Relaxed point defects in NbSe2Cl2 (P-1)

Each is one defect in a periodic cell, named by the atoms that it adds and removes. Nearby atoms may have rearranged, and its site needn't be the most stable one. Unless it was free, the lattice is the bulk crystal's, which may come from another functional.

Ge in place of one Se atom (Cl20GeNb10Se19, charge -1, atomic moments summing to 0.8 μB), loosely relaxed in r2SCAN+rVV10:
50
Lattice="-6.8646 -3.9317 6.5407 -9.5216 5.7167 -0.0118 -5.8215 -7.5102 -6.5605" pbc="T T T"
Se -8.61 -4.664 -5.649
Cl -12.536 -2.291 -5.203
Cl -6.193 -7.05 -5.137
Se -10.531 -4.668 -4.408
Se -11.15 -8.566 -2.246
Se -7.979 -2.864 -2.206
Se -14.291 -2.822 -2.175
Se -11.157 2.848 -2.199
Cl -18.648 -5.347 -1.555
Cl -15.474 -6.164 -1.474
Cl -12.328 -5.23 -1.471
Cl -5.947 -0.488 -1.455
Cl -9.102 -6.188 -1.426
Cl -5.968 -5.25 -1.421
Cl -12.292 -0.446 -1.406
Cl -9.145 0.444 -1.44
Se -13.079 -8.565 -1.005
Se -9.895 -2.86 -0.962
Se -16.304 -2.819 -0.888
Se -3.536 -2.848 -0.931
Nb -17.445 -7.132 -0.068
Nb -11.142 -7.077 -0.052
Nb -20.615 -4.331 -0.075
Nb -14.312 -4.313 -0.024
Nb -7.932 -4.33 -0.004
Nb -14.299 -1.381 0.006
Nb -7.928 -1.392 -0.015
Nb -1.551 -1.386 -0.002
Nb -11.111 1.391 0.002
Nb -4.748 1.368 -0.033
Ge -18.508 -3.073 0.707
Se -9.131 2.851 0.943
Se -12.359 -2.868 0.98
Se -5.976 -2.856 0.959
Cl -13.098 -6.162 1.408
Cl -16.292 -5.295 1.403
Cl -9.895 -5.262 1.411
Cl -9.889 -0.454 1.425
Cl -3.535 -0.446 1.423
Cl -13.08 0.474 1.445
Cl -6.739 0.465 1.394
Cl -16.238 -0.405 1.452
Se -10.891 -8.517 2.121
Se -14.302 -2.87 2.184
Se -7.899 -2.852 2.184
Se -11.04 2.871 2.191
Se -11.625 -1.106 4.31
Cl -9.652 -3.506 5.088
Cl -15.986 1.279 5.062
Se -13.561 -1.102 5.517

Ge in place of one Se atom (Cl20GeNb10Se19, charge +1, atomic moments summing to 0.8 μB), loosely relaxed in r2SCAN+rVV10:
50
Lattice="-6.8646 -3.9317 6.5407 -9.5216 5.7167 -0.0118 -5.8215 -7.5102 -6.5605" pbc="T T T"
Se -8.658 -4.656 -5.566
Cl -12.521 -2.134 -5.153
Cl -6.229 -7.026 -5.14
Se -10.602 -4.651 -4.366
Se -11.2 -8.59 -2.241
Se -14.226 -2.863 -2.214
Se -7.945 -2.882 -2.215
Se -11.138 2.852 -2.206
Cl -12.306 -5.295 -1.482
Cl -9.082 -6.325 -1.376
Cl -15.465 -6.186 -1.442
Cl -5.953 -5.281 -1.433
Cl -18.625 -5.145 -1.376
Cl -12.27 -0.459 -1.442
Cl -5.953 -0.46 -1.435
Cl -9.132 0.452 -1.44
Se -13.119 -8.572 -1.002
Se -16.192 -2.859 -1.034
Se -9.876 -2.889 -0.994
Se -3.547 -2.855 -0.978
Nb -11.185 -10.074 -0.071
Nb -11.16 -7.095 -0.08
Nb -17.439 -7.09 -0.015
Nb -7.913 -4.363 -0.029
Nb -14.267 -4.336 -0.026
Nb -14.244 -1.399 -0.027
Nb -7.934 -1.402 -0.024
Nb -1.601 -1.384 -0.001
Nb -11.115 1.388 -0.014
Nb -4.788 1.395 -0.003
Se -12.297 -2.883 0.941
Se -5.99 -2.879 0.961
Se -9.16 2.862 0.952
Ge -18.36 -2.88 1.065
Cl -13.067 -6.203 1.4
Cl -9.891 -5.355 1.374
Cl -16.277 -5.235 1.415
Cl -16.259 -0.489 1.404
Cl -9.908 -0.464 1.401
Cl -3.581 -0.456 1.418
Cl -13.094 0.456 1.413
Cl -6.773 0.457 1.409
Se -10.98 -8.583 2.112
Se -14.222 -2.874 2.166
Se -7.936 -2.886 2.159
Se -11.086 2.867 2.176
Se -11.672 -1.046 4.352
Cl -9.666 -3.464 5.114
Cl -16.001 1.332 5.069
Se -13.593 -1.034 5.588

Mo in place of one Nb atom (Cl20MoNb9Se20, charge -1), loosely relaxed in r2SCAN+rVV10:
50
Lattice="-6.8646 -3.9317 6.5407 -9.5216 5.7167 -0.0118 -5.8215 -7.5102 -6.5605" pbc="T T T"
Se -8.437 -4.673 -5.664
Cl -12.603 -2.18 -5.208
Cl -6.191 -7.117 -5.148
Se -10.721 -4.629 -4.413
Se -14.319 -2.863 -2.211
Se -7.978 -2.886 -2.218
Se -11.119 2.839 -2.221
Se -10.957 -8.65 -2.109
Cl -12.304 -0.468 -1.468
Cl -9.13 0.428 -1.465
Cl -9.133 -6.177 -1.434
Cl -15.431 -6.148 -1.449
Cl -18.612 -5.325 -1.43
Cl -12.323 -5.275 -1.438
Cl -5.976 -5.283 -1.443
Cl -5.928 -0.495 -1.43
Se -16.239 -2.86 -0.975
Se -9.891 -2.856 -0.978
Se -3.523 -2.875 -0.977
Se -13.278 -8.609 -0.801
Mo -11.139 -10.02 -0.078
Nb -11.186 -7.149 -0.055
Nb -17.386 -7.157 0.005
Nb -14.285 -4.33 -0.01
Nb -7.959 -4.349 -0.019
Nb -14.278 -1.392 -0.021
Nb -7.904 -1.414 -0.018
Nb -1.56 -1.41 -0.009
Nb -11.091 1.364 -0.03
Nb -4.693 1.399 0.039
Se -18.772 -2.888 0.94
Se -12.317 -2.856 0.931
Se -5.978 -2.911 0.948
Se -9.111 2.821 0.904
Cl -13.072 -6.121 1.44
Cl -9.947 -5.276 1.397
Cl -16.254 -5.241 1.428
Cl -16.268 -0.489 1.407
Cl -9.887 -0.467 1.404
Cl -3.507 -0.496 1.441
Cl -6.729 0.389 1.416
Cl -13.079 0.455 1.41
Se -11.216 -8.66 2.101
Se -14.227 -2.852 2.179
Se -7.897 -2.879 2.182
Se -11.018 2.828 2.163
Se -11.55 -1.096 4.359
Cl -9.639 -3.551 5.103
Cl -15.973 1.353 5.085
Se -13.504 -1.099 5.547

Mo in place of one Nb atom (Cl20MoNb9Se20, charge -3), loosely relaxed in r2SCAN+rVV10:
50
Lattice="-6.8646 -3.9317 6.5407 -9.5216 5.7167 -0.0118 -5.8215 -7.5102 -6.5605" pbc="T T T"
Se -8.376 -4.655 -5.729
Cl -6.189 -7.135 -5.165
Cl -12.565 -2.141 -5.199
Se -10.72 -4.619 -4.429
Se -14.145 -2.835 -2.164
Se -8.007 -2.833 -2.221
Se -11.147 2.857 -2.217
Se -10.856 -8.623 -2.109
Cl -15.451 -6.126 -1.494
Cl -9.141 -6.061 -1.45
Cl -18.627 -5.363 -1.455
Cl -6.014 -5.233 -1.458
Cl -12.295 -5.292 -1.403
Cl -5.935 -0.46 -1.439
Cl -12.29 -0.386 -1.439
Cl -9.134 0.469 -1.448
Se -9.912 -2.801 -0.965
Se -3.538 -2.836 -0.957
Se -16.481 -2.837 -0.86
Se -13.199 -8.596 -0.837
Nb -14.347 -4.269 -0.053
Nb -14.368 -1.4 -0.067
Mo -11.065 -9.961 -0.032
Nb -17.374 -7.145 -0.001
Nb -11.126 -7.149 -0.015
Nb -7.966 -4.297 -0.022
Nb -7.91 -1.373 -0.016
Nb -1.543 -1.389 -0.003
Nb -11.116 1.401 -0.012
Nb -4.672 1.431 0.037
Se -18.515 -2.842 0.774
Se -5.966 -2.861 0.931
Se -9.111 2.836 0.926
Se -12.403 -2.81 0.962
Cl -13.09 -6.056 1.43
Cl -16.254 -5.297 1.432
Cl -9.939 -5.208 1.417
Cl -3.497 -0.451 1.444
Cl -16.287 -0.373 1.423
Cl -9.892 -0.443 1.422
Cl -6.729 0.407 1.422
Cl -13.097 0.493 1.414
Se -11.343 -8.617 2.063
Se -14.351 -2.819 2.162
Se -7.872 -2.831 2.185
Se -11.015 2.871 2.186
Se -11.564 -1.085 4.346
Cl -9.634 -3.54 5.082
Cl -15.959 1.345 5.097
Se -13.507 -1.091 5.555

Mo in place of one Nb atom (Cl20MoNb9Se20, charge -2, atomic moments summing to 0.6 μB), loosely relaxed in r2SCAN+rVV10:
50
Lattice="-6.8646 -3.9317 6.5407 -9.5216 5.7167 -0.0118 -5.8215 -7.5102 -6.5605" pbc="T T T"
Se -8.405 -4.65 -5.694
Cl -6.177 -7.11 -5.162
Cl -12.58 -2.149 -5.214
Se -10.718 -4.61 -4.422
Se -14.268 -2.829 -2.178
Se -7.996 -2.843 -2.219
Se -11.136 2.86 -2.222
Se -10.902 -8.62 -2.12
Cl -15.437 -6.123 -1.464
Cl -18.609 -5.332 -1.453
Cl -9.14 0.46 -1.457
Cl -9.138 -6.095 -1.45
Cl -12.318 -5.251 -1.42
Cl -5.996 -5.242 -1.442
Cl -5.933 -0.464 -1.434
Cl -12.315 -0.418 -1.446
Se -9.904 -2.813 -0.969
Se -3.531 -2.836 -0.967
Se -16.357 -2.834 -0.922
Se -13.239 -8.587 -0.813
Mo -11.093 -9.982 -0.073
Nb -17.378 -7.137 -0.001
Nb -11.15 -7.132 -0.046
Nb -14.323 -4.286 -0.017
Nb -7.965 -4.305 -0.019
Nb -14.333 -1.374 -0.025
Nb -7.909 -1.378 -0.016
Nb -1.548 -1.384 -0.009
Nb -11.106 1.399 -0.021
Nb -4.682 1.431 0.036
Se -18.644 -2.849 0.843
Se -5.976 -2.869 0.943
Se -12.363 -2.816 0.949
Se -9.108 2.842 0.908
Cl -13.075 -6.078 1.435
Cl -16.254 -5.257 1.436
Cl -9.943 -5.229 1.403
Cl -3.496 -0.456 1.44
Cl -16.282 -0.415 1.423
Cl -9.891 -0.437 1.413
Cl -6.728 0.414 1.417
Cl -13.09 0.493 1.418
Se -11.262 -8.621 2.07
Se -14.286 -2.821 2.183
Se -7.888 -2.837 2.187
Se -11.01 2.867 2.173
Se -11.552 -1.079 4.35
Cl -9.633 -3.53 5.092
Cl -15.961 1.365 5.081
Se -13.503 -1.079 5.545

Ti in place of one Se atom (Cl20Nb10Se19Ti, charge -2), loosely relaxed in r2SCAN+rVV10:
50
Lattice="-6.8646 -3.9317 6.5407 -9.5216 5.7167 -0.0118 -5.8215 -7.5102 -6.5605" pbc="T T T"
Se -8.581 -4.741 -5.512
Cl -6.003 -7.207 -5.327
Cl -12.373 -2.187 -4.892
Se -10.476 -4.692 -4.246
Se -4.319 -4.581 -4.054
Se -7.578 -2.914 -2.159
Cl -9.924 1.112 -2.239
Se -14.172 -3.009 -2.138
Se -10.918 -8.53 -1.974
Cl -12.357 -0.519 -1.464
Cl -6.126 -0.214 -1.459
Cl -5.923 -5.437 -1.379
Cl -15.371 -6.251 -1.308
Cl -9.064 -6.14 -1.252
Cl -12.202 -5.418 -1.312
Cl -18.606 -5.264 -1.259
Se -3.698 -2.772 -1.336
Se -16.176 -2.956 -0.87
Se -12.855 -8.656 -0.765
Se -10.065 -2.893 -0.802
Nb -11.367 1.466 -0.2
Nb -7.827 -4.239 -0.052
Nb -7.915 -1.459 -0.089
Nb -1.857 -1.473 -0.11
Nb -14.195 -1.494 0.025
Nb -4.824 1.452 0.049
Nb -17.341 -7.093 0.135
Nb -14.126 -4.324 0.117
Nb -10.949 -7.102 0.248
Nb -20.34 -4.201 0.28
Se -9.285 2.859 0.528
Se -11.996 -2.848 0.91
Se -5.896 -2.767 0.917
Se -18.254 -2.789 1.007
Cl -9.847 -0.278 1.071
Cl -3.613 -0.474 1.429
Cl -16.208 -0.356 1.425
Cl -13.12 0.51 1.389
Cl -6.764 0.523 1.455
Cl -12.952 -6.123 1.552
Cl -16.117 -5.367 1.56
Cl -9.817 -5.356 1.841
Se -10.982 2.852 2.056
Se -14.295 -2.826 2.194
Se -7.871 -2.751 2.154
Ti -18.512 -1.49 3.3
Cl -16.959 0.451 4.315
Se -11.686 -0.941 4.429
Cl -9.784 -3.369 5.117
Se -13.59 -0.899 5.697

Ti in place of one Se atom (Cl20Nb10Se19Ti), loosely relaxed in r2SCAN+rVV10:
50
Lattice="-6.8646 -3.9317 6.5407 -9.5216 5.7167 -0.0118 -5.8215 -7.5102 -6.5605" pbc="T T T"
Se -8.583 -4.715 -5.51
Cl -6.009 -7.219 -5.373
Cl -12.391 -2.19 -4.899
Se -10.496 -4.699 -4.262
Se -4.326 -4.555 -4.057
Cl -9.918 1.045 -2.29
Se -7.823 -2.923 -2.178
Se -14.27 -3 -2.14
Se -10.904 -8.488 -1.961
Cl -12.381 -0.585 -1.477
Cl -6.099 -0.279 -1.463
Cl -5.987 -5.363 -1.392
Cl -15.394 -6.226 -1.315
Cl -18.644 -5.274 -1.263
Cl -12.204 -5.315 -1.268
Se -3.677 -2.795 -1.324
Cl -9.07 -6.095 -1.228
Se -9.769 -2.81 -0.966
Se -12.854 -8.617 -0.775
Se -16.273 -2.927 -0.845
Nb -11.349 1.421 -0.23
Nb -1.841 -1.494 -0.104
Nb -14.274 -1.453 -0.013
Nb -7.792 -1.405 -0.004
Nb -4.782 1.441 0.048
Nb -17.365 -7.086 0.132
Nb -14.232 -4.35 0.088
Nb -7.81 -4.288 0.064
Nb -10.961 -7.07 0.256
Nb -20.357 -4.189 0.273
Se -9.281 2.812 0.526
Se -5.793 -2.818 0.847
Se -18.284 -2.769 1.019
Se -12.276 -2.847 0.998
Cl -9.825 -0.379 1.101
Cl -3.587 -0.48 1.434
Cl -13.114 0.477 1.353
Cl -16.166 -0.394 1.46
Cl -6.734 0.496 1.468
Cl -12.995 -6.109 1.571
Cl -16.141 -5.316 1.574
Cl -9.779 -5.269 1.802
Se -10.987 2.803 2.04
Se -14.191 -2.814 2.243
Se -7.697 -2.755 2.202
Ti -18.49 -1.487 3.317
Cl -16.96 0.401 4.304
Se -11.658 -0.945 4.438
Cl -9.749 -3.38 5.124
Se -13.57 -0.937 5.697

Ti in place of one Se atom (Cl20Nb10Se19Ti, charge +2), loosely relaxed in r2SCAN+rVV10:
50
Lattice="-6.8646 -3.9317 6.5407 -9.5216 5.7167 -0.0118 -5.8215 -7.5102 -6.5605" pbc="T T T"
Se -8.607 -4.711 -5.585
Cl -6.144 -7.152 -5.363
Cl -12.523 -2.268 -5.067
Se -10.519 -4.724 -4.34
Se -4.314 -4.779 -4.249
Cl -9.885 1.305 -2.213
Se -10.957 -8.485 -2.091
Se -7.861 -3.025 -2.143
Se -14.356 -2.935 -2.121
Se -3.474 -2.911 -1.462
Cl -6.021 -0.416 -1.494
Cl -15.427 -6.21 -1.368
Cl -18.662 -5.273 -1.375
Cl -12.319 -0.562 -1.407
Cl -5.963 -5.376 -1.27
Cl -12.257 -5.305 -1.311
Cl -9.097 -6.173 -1.144
Se -12.942 -8.651 -0.971
Se -9.787 -2.847 -0.921
Se -16.227 -2.939 -0.81
Nb -1.707 -1.421 -0.156
Nb -11.329 1.449 -0.064
Nb -17.407 -7.124 0.043
Nb -20.499 -4.316 0.049
Nb -7.775 -1.43 -0.028
Nb -4.77 1.408 -0.033
Nb -14.243 -4.393 0.089
Nb -7.861 -4.324 0.132
Nb -14.23 -1.473 0.057
Nb -11.1 -7.137 0.159
Se -9.25 2.84 0.716
Se -12.255 -2.914 1.024
Se -5.856 -2.866 0.96
Cl -9.824 -0.371 1.076
Se -18.665 -2.842 1.213
Cl -3.602 -0.512 1.297
Cl -13.136 0.485 1.42
Cl -6.728 0.472 1.39
Cl -13.041 -6.225 1.53
Cl -16.21 -5.327 1.531
Cl -16.264 -0.466 1.622
Cl -9.787 -5.29 1.876
Se -11.07 2.855 2.086
Se -7.773 -2.706 2.224
Se -14.166 -2.902 2.268
Ti -17.888 -0.68 3.702
Se -11.665 -0.991 4.345
Cl -16.394 0.859 4.6
Cl -9.697 -3.412 5.023
Se -13.581 -1.017 5.594

Ti in place of one Se atom (Cl20Nb10Se19Ti, charge -1, atomic moments summing to 0.9 μB), relaxed in r2SCAN+rVV10:
50
Lattice="-6.8646 -3.9317 6.5407 -9.5216 5.7167 -0.0118 -5.8215 -7.5102 -6.5605" pbc="T T T"
Se -8.568 -4.698 -5.551
Cl -5.993 -7.207 -5.403
Cl -12.382 -2.182 -4.909
Se -10.461 -4.69 -4.272
Se -4.335 -4.537 -4.095
Se -14.262 -2.995 -2.152
Se -7.836 -2.897 -2.17
Cl -9.887 1.019 -2.221
Se -10.874 -8.476 -1.989
Cl -12.381 -0.578 -1.471
Cl -6.102 -0.276 -1.452
Cl -5.995 -5.36 -1.427
Cl -15.42 -6.219 -1.349
Cl -18.662 -5.295 -1.285
Cl -12.21 -5.317 -1.289
Cl -9.074 -6.067 -1.239
Se -3.712 -2.858 -1.168
Se -9.772 -2.8 -0.938
Se -12.84 -8.627 -0.831
Se -16.33 -2.909 -0.833
Nb -11.344 1.403 -0.169
Nb -1.817 -1.498 -0.137
Nb -14.284 -1.458 -0.033
Nb -7.786 -1.408 0.024
Nb -4.771 1.439 0.045
Nb -17.376 -7.089 0.116
Nb -14.256 -4.338 0.059
Nb -7.795 -4.28 0.061
Nb -10.959 -7.077 0.238
Nb -20.349 -4.17 0.254
Se -9.277 2.812 0.586
Se -5.752 -2.817 0.822
Se -12.295 -2.859 0.986
Se -18.261 -2.754 1.001
Cl -9.809 -0.39 1.155
Cl -16.149 -0.382 1.425
Cl -3.557 -0.425 1.429
Cl -13.112 0.431 1.392
Cl -13.026 -6.11 1.531
Cl -6.71 0.494 1.49
Cl -16.153 -5.324 1.553
Cl -9.8 -5.28 1.797
Se -11.013 2.83 2.074
Se -14.215 -2.822 2.228
Se -7.705 -2.775 2.202
Ti -18.482 -1.474 3.439
Cl -16.92 0.388 4.285
Se -11.691 -0.959 4.431
Cl -9.766 -3.398 5.085
Se -13.588 -0.951 5.717

Ti in place of one Se atom (Cl20Nb10Se19Ti, charge +1, atomic moments summing to 0.9 μB), loosely relaxed in r2SCAN+rVV10:
50
Lattice="-6.8646 -3.9317 6.5407 -9.5216 5.7167 -0.0118 -5.8215 -7.5102 -6.5605" pbc="T T T"
Se -8.604 -4.7 -5.495
Cl -6.023 -7.197 -5.349
Cl -12.408 -2.168 -4.918
Se -10.525 -4.677 -4.259
Se -4.258 -4.535 -4.075
Se -14.211 -3.005 -2.15
Se -7.805 -2.92 -2.18
Cl -9.96 1.101 -2.232
Se -10.934 -8.494 -1.983
Cl -6.058 -0.305 -1.453
Cl -5.97 -5.352 -1.36
Cl -12.374 -0.572 -1.434
Cl -15.401 -6.247 -1.333
Cl -9.071 -6.089 -1.255
Cl -18.671 -5.286 -1.298
Cl -12.202 -5.326 -1.278
Se -3.542 -2.822 -1.322
Se -9.754 -2.796 -0.979
Se -16.235 -2.944 -0.922
Se -12.865 -8.607 -0.768
Nb -11.389 1.396 -0.136
Nb -14.277 -1.473 -0.009
Nb -7.769 -1.405 -0.004
Nb -1.837 -1.432 -0.049
Nb -17.381 -7.082 0.122
Nb -14.23 -4.378 0.071
Nb -7.82 -4.287 0.06
Nb -4.791 1.447 0.061
Nb -10.961 -7.06 0.227
Nb -20.361 -4.192 0.249
Se -9.336 2.813 0.613
Se -18.263 -2.812 0.904
Se -5.811 -2.835 0.904
Se -12.283 -2.865 0.992
Cl -9.821 -0.393 1.108
Cl -13.123 0.453 1.406
Cl -3.576 -0.469 1.459
Cl -16.224 -0.426 1.5
Cl -6.736 0.491 1.473
Cl -12.988 -6.129 1.562
Cl -16.15 -5.309 1.555
Cl -9.801 -5.222 1.745
Se -11.058 2.807 2.1
Se -14.2 -2.85 2.233
Se -7.712 -2.752 2.214
Ti -18.392 -1.449 3.04
Se -11.692 -0.959 4.442
Cl -16.937 0.422 4.374
Cl -9.734 -3.369 5.152
Se -13.592 -0.949 5.717

Ru in place of one Se atom (Cl20Nb10RuSe19, charge -4), relaxed in r2SCAN+rVV10:
50
Lattice="-6.8646 -3.9317 6.5407 -9.5216 5.7167 -0.0118 -5.8215 -7.5102 -6.5605" pbc="T T T"
Se -8.439 -4.644 -5.707
Cl -12.596 -2.219 -5.197
Cl -6.203 -7.028 -5.078
Se -10.676 -4.659 -4.364
Se -10.988 -8.603 -2.358
Se -14.304 -2.868 -2.05
Se -7.825 -2.914 -2.138
Se -11.022 2.791 -2.143
Cl -9.078 -6.28 -1.375
Cl -15.531 -6.048 -1.377
Cl -5.966 -5.39 -1.361
Cl -18.633 -5.205 -1.383
Cl -12.39 -5.232 -1.435
Cl -12.317 -0.463 -1.382
Cl -5.952 -0.385 -1.402
Cl -9.107 0.37 -1.397
Se -9.814 -2.929 -1.006
Se -13.455 -8.559 -0.917
Se -3.823 -2.878 -0.79
Ru -18.617 -2.884 -0.733
Se -16.313 -2.865 -0.498
Nb -11.351 -9.999 -0.199
Nb -11.304 -7.181 -0.186
Nb -1.678 -1.43 -0.042
Nb -11.178 1.437 -0.01
Nb -4.733 1.446 0.041
Nb -17.413 -7.123 0.08
Nb -14.284 -4.341 0.112
Nb -7.861 -4.311 0.112
Nb -7.885 -1.456 0.066
Nb -14.269 -1.405 0.111
Se -5.736 -2.858 0.895
Se -12.291 -2.888 1.025
Se -9.207 2.887 0.955
Cl -9.929 -5.34 1.349
Cl -9.948 -0.388 1.411
Cl -3.527 -0.351 1.446
Cl -6.768 0.452 1.436
Cl -13.02 -6.213 1.532
Cl -13.073 0.404 1.528
Se -10.182 -8.612 1.569
Cl -16.237 -5.316 1.589
Cl -16.189 -0.4 1.579
Se -8.139 -2.834 2.184
Se -11.128 2.908 2.202
Se -14.181 -2.875 2.32
Se -11.564 -1.021 4.391
Cl -16.088 1.318 5.026
Cl -9.743 -3.559 5.078
Se -13.544 -1.006 5.552

Ru in place of one Se atom (Cl20Nb10RuSe19, charge -2), loosely relaxed in r2SCAN+rVV10:
50
Lattice="-6.8646 -3.9317 6.5407 -9.5216 5.7167 -0.0118 -5.8215 -7.5102 -6.5605" pbc="T T T"
Se -8.456 -4.67 -5.718
Cl -12.608 -2.23 -5.239
Cl -6.2 -7.052 -5.1
Se -10.69 -4.684 -4.382
Se -10.992 -8.583 -2.373
Se -7.948 -2.925 -2.154
Se -11.24 2.807 -2.181
Se -14.323 -2.829 -2.033
Cl -9.093 -6.246 -1.354
Cl -15.512 -6.05 -1.366
Cl -18.609 -5.186 -1.399
Cl -12.401 -5.211 -1.427
Cl -5.961 -0.488 -1.409
Cl -9.163 0.438 -1.43
Cl -5.973 -5.302 -1.318
Cl -12.309 -0.451 -1.342
Se -9.889 -2.896 -0.953
Se -13.447 -8.585 -0.913
Se -3.584 -2.883 -0.862
Ru -18.621 -2.86 -0.761
Se -16.317 -2.848 -0.478
Nb -11.318 -10.02 -0.222
Nb -11.339 -7.185 -0.2
Nb -7.93 -1.405 0.01
Nb -1.591 -1.392 0.001
Nb -11.121 1.386 0.038
Nb -4.725 1.429 0.027
Nb -17.399 -7.137 0.068
Nb -14.297 -4.332 0.125
Nb -7.939 -4.342 0.084
Nb -14.282 -1.389 0.139
Se -9.127 2.864 0.913
Se -5.989 -2.853 1.022
Se -12.319 -2.872 1.062
Cl -9.914 -5.256 1.408
Cl -9.899 -0.451 1.436
Cl -3.518 -0.435 1.428
Cl -6.786 0.445 1.389
Se -10.183 -8.605 1.545
Cl -13.031 -6.222 1.528
Cl -13.057 0.483 1.538
Cl -16.251 -5.32 1.58
Cl -16.227 -0.383 1.6
Se -7.92 -2.823 2.235
Se -11.004 2.897 2.213
Se -14.215 -2.871 2.339
Se -11.502 -1.038 4.383
Cl -16.07 1.234 4.995
Cl -9.706 -3.586 5.077
Se -13.506 -1.027 5.491

Ru in place of one Se atom (Cl20Nb10RuSe19, atomic moments summing to 1.6 μB), loosely relaxed in r2SCAN+rVV10:
50
Lattice="-6.8646 -3.9317 6.5407 -9.5216 5.7167 -0.0118 -5.8215 -7.5102 -6.5605" pbc="T T T"
Se -8.552 -4.678 -5.582
Cl -12.598 -2.257 -5.241
Cl -6.188 -7.031 -5.093
Se -10.603 -4.668 -4.358
Se -11.114 -8.579 -2.312
Se -7.916 -2.882 -2.159
Se -11.244 2.813 -2.171
Se -14.387 -2.836 -2.06
Cl -9.097 -6.272 -1.415
Cl -15.471 -6.114 -1.366
Cl -18.618 -5.172 -1.436
Cl -12.368 -5.16 -1.43
Cl -12.328 -0.47 -1.352
Cl -5.945 -0.472 -1.396
Cl -9.163 0.45 -1.417
Cl -5.971 -5.291 -1.334
Se -9.869 -2.878 -0.979
Se -13.268 -8.582 -0.869
Se -3.592 -2.88 -0.858
Ru -18.62 -2.862 -0.798
Se -16.297 -2.848 -0.55
Nb -11.26 -10.154 -0.187
Nb -11.259 -7.031 -0.173
Nb -17.387 -7.131 0.035
Nb -7.932 -1.389 0.015
Nb -1.605 -1.408 0.028
Nb -11.134 1.376 0.039
Nb -4.738 1.395 0.024
Nb -14.309 -4.337 0.122
Nb -7.914 -4.326 0.054
Nb -14.292 -1.37 0.129
Se -9.149 2.843 0.942
Se -5.997 -2.846 1.04
Se -12.343 -2.862 1.05
Cl -9.95 -5.267 1.346
Cl -9.909 -0.46 1.435
Cl -6.77 0.479 1.415
Se -10.181 -8.603 1.5
Cl -13.033 -6.232 1.5
Cl -16.275 -5.306 1.543
Cl -3.543 -0.448 1.464
Cl -13.082 0.471 1.531
Cl -16.264 -0.398 1.561
Se -7.95 -2.836 2.223
Se -11.033 2.871 2.225
Se -14.239 -2.867 2.323
Se -11.531 -1.067 4.379
Cl -16.037 1.209 5.03
Cl -9.665 -3.54 5.129
Se -13.511 -1.04 5.519

Ru in place of one Se atom (Cl20Nb10RuSe19, charge +2), loosely relaxed in r2SCAN+rVV10:
50
Lattice="-6.8646 -3.9317 6.5407 -9.5216 5.7167 -0.0118 -5.8215 -7.5102 -6.5605" pbc="T T T"
Se -8.62 -4.701 -5.505
Cl -12.594 -2.267 -5.219
Cl -6.174 -7.007 -5.104
Se -10.582 -4.686 -4.327
Se -11.237 -8.532 -2.34
Se -7.877 -2.881 -2.157
Se -11.214 2.825 -2.174
Se -14.451 -2.851 -2.008
Cl -9.048 -6.269 -1.407
Cl -18.576 -5.158 -1.432
Cl -12.37 -5.179 -1.42
Cl -12.321 -0.496 -1.356
Cl -5.928 -0.457 -1.405
Cl -9.155 0.451 -1.433
Cl -15.439 -6.156 -1.328
Cl -5.933 -5.284 -1.32
Se -9.839 -2.87 -0.99
Se -13.057 -8.575 -0.917
Se -3.576 -2.872 -0.88
Ru -18.632 -2.858 -0.739
Se -16.299 -2.844 -0.455
Nb -20.696 -4.531 -0.16
Nb -11.148 -6.903 -0.117
Nb -17.383 -7.14 0.043
Nb -7.923 -1.367 0.004
Nb -1.607 -1.39 0.029
Nb -11.13 1.36 0.019
Nb -4.76 1.382 0.025
Nb -7.866 -4.312 0.056
Nb -14.321 -4.374 0.164
Nb -14.29 -1.336 0.156
Se -9.15 2.84 0.914
Se -12.352 -2.855 1.041
Se -5.981 -2.814 1.043
Cl -9.943 -5.249 1.359
Cl -9.922 -0.466 1.413
Cl -6.788 0.508 1.411
Se -10.236 -8.602 1.522
Cl -13.006 -6.253 1.505
Cl -3.558 -0.463 1.482
Cl -13.081 0.487 1.522
Cl -16.269 -5.34 1.58
Cl -16.25 -0.362 1.592
Se -7.945 -2.808 2.213
Se -11.029 2.862 2.201
Se -14.23 -2.868 2.339
Se -11.54 -1.067 4.384
Cl -16.012 1.255 5.033
Cl -9.63 -3.497 5.159
Se -13.518 -1.038 5.522

Ru in place of one Se atom (Cl20Nb10RuSe19, charge -3, atomic moments summing to 0.6 μB), loosely relaxed in r2SCAN+rVV10:
50
Lattice="-6.8646 -3.9317 6.5407 -9.5216 5.7167 -0.0118 -5.8215 -7.5102 -6.5605" pbc="T T T"
Se -8.456 -4.657 -5.715
Cl -12.603 -2.222 -5.215
Cl -6.205 -7.034 -5.082
Se -10.685 -4.669 -4.369
Se -10.999 -8.598 -2.365
Se -7.879 -2.91 -2.156
Se -11.156 2.806 -2.148
Se -14.317 -2.853 -2.045
Cl -9.08 -6.267 -1.373
Cl -15.521 -6.056 -1.37
Cl -5.964 -5.346 -1.351
Cl -18.624 -5.2 -1.388
Cl -12.394 -5.221 -1.433
Cl -12.313 -0.46 -1.362
Cl -5.957 -0.433 -1.408
Cl -9.145 0.425 -1.411
Se -9.841 -2.91 -0.984
Se -13.442 -8.573 -0.908
Ru -18.618 -2.873 -0.763
Se -3.698 -2.88 -0.813
Se -16.316 -2.86 -0.488
Nb -11.33 -10.013 -0.205
Nb -11.313 -7.178 -0.197
Nb -7.9 -1.419 0.026
Nb -1.645 -1.403 -0.002
Nb -11.161 1.402 0.026
Nb -4.731 1.434 0.04
Nb -17.405 -7.129 0.079
Nb -14.291 -4.341 0.118
Nb -7.884 -4.331 0.08
Nb -14.277 -1.399 0.12
Se -5.87 -2.854 0.945
Se -9.18 2.873 0.941
Se -12.307 -2.881 1.037
Cl -9.909 -5.287 1.366
Cl -9.918 -0.438 1.424
Cl -6.781 0.451 1.414
Se -10.168 -8.604 1.547
Cl -13.019 -6.219 1.527
Cl -3.529 -0.392 1.451
Cl -13.067 0.439 1.535
Cl -16.242 -5.317 1.584
Cl -16.207 -0.394 1.579
Se -7.999 -2.831 2.197
Se -11.078 2.895 2.216
Se -14.197 -2.874 2.326
Se -11.536 -1.03 4.393
Cl -16.09 1.269 5.024
Cl -9.726 -3.568 5.086
Se -13.525 -1.016 5.531
